Relaxed surfaces of IrMgSbS3 (P21)

Miller indices refer to the conventional cell with roughly a = 6.1 Å, b = 6.0 Å, c = 6.0 Å, beta = 90.5°. A slab's termination, or an adsorbate's site, needn't be the most stable one. Unless it was free, the lattice is the bulk crystal's, which may come from another functional.

A (101) slab (6 Ir, 6 Mg, 18 S and 6 Sb atoms), relaxed in r2SCAN+rVV10:
36
Lattice="6.1608 0 0 0 8.5108 0 0 0 27.6429" pbc="T T F"
S 4.068 7.423 7.35
S 5.178 4.613 8.302
Ir 3.112 5.644 8.421
Sb 0.469 6.579 8.456
Mg 3.497 1.082 8.789
S 5.81 1.259 9.239
S 2.389 3.573 9.503
Mg 6.002 3.452 10.343
Sb 3.755 6.771 10.605
Ir 6.108 7.818 10.641
S 2.23 0.201 10.716
S 3.514 3.399 11.414
S 0.466 5.799 11.852
S 5.313 0.512 12.582
Ir 3.02 1.417 12.651
Sb 0.658 2.482 12.801
Mg 2.875 5.589 12.939
S 5.469 5.614 13.681
S 2.389 7.999 13.962
Mg 5.955 8.025 14.704
Sb 3.739 2.621 14.842
Ir 6.1 3.686 14.992
S 2.233 4.59 15.061
S 3.546 7.815 15.791
S 0.434 1.704 16.229
S 5.31 4.902 16.927
Ir 3.028 5.796 17.002
Sb 0.674 6.843 17.038
Mg 2.922 1.651 17.299
S 5.469 1.53 18.14
S 2.729 3.844 18.403
Mg 0.417 4.021 18.854
Sb 3.549 7.035 19.187
Ir 0.031 7.969 19.222
S 2.097 0.49 19.341
S 0.987 6.191 20.293

A (100) slab (4 Ir, 4 Mg, 12 S and 4 Sb atoms), relaxed in r2SCAN+rVV10 with the first 12 atoms held:
24
Lattice="6.1608 0 0 0 6.1859 0 0 0 24.6375" pbc="T T F"
S 2.452 1.106 10.081
S 0.532 4.222 10.094
Mg 6.062 1.61 10.63
Mg 2.982 4.87 10.981
S 3.613 2.257 11.517
S 5.533 5.373 11.53
Sb 0.722 2.504 13.107
S 2.289 5.623 13.216
Ir 3.086 1.669 13.769
Ir 0.006 4.909 13.789
S 5.369 0.955 14.342
Sb 3.802 4.073 14.451
Sb 0.854 2.73 7.068
S 2.252 5.86 7.419
Sb 3.963 4.133 7.813
Ir 3.049 1.788 8.021
Ir 0.162 5.072 8.041
S 5.415 1.117 8.235
S 2.468 1.279 16.11
S 0.527 4.396 16.118
Mg 5.966 1.761 16.584
Mg 3.111 4.982 16.892
S 3.602 2.426 17.491
S 5.582 5.579 17.502
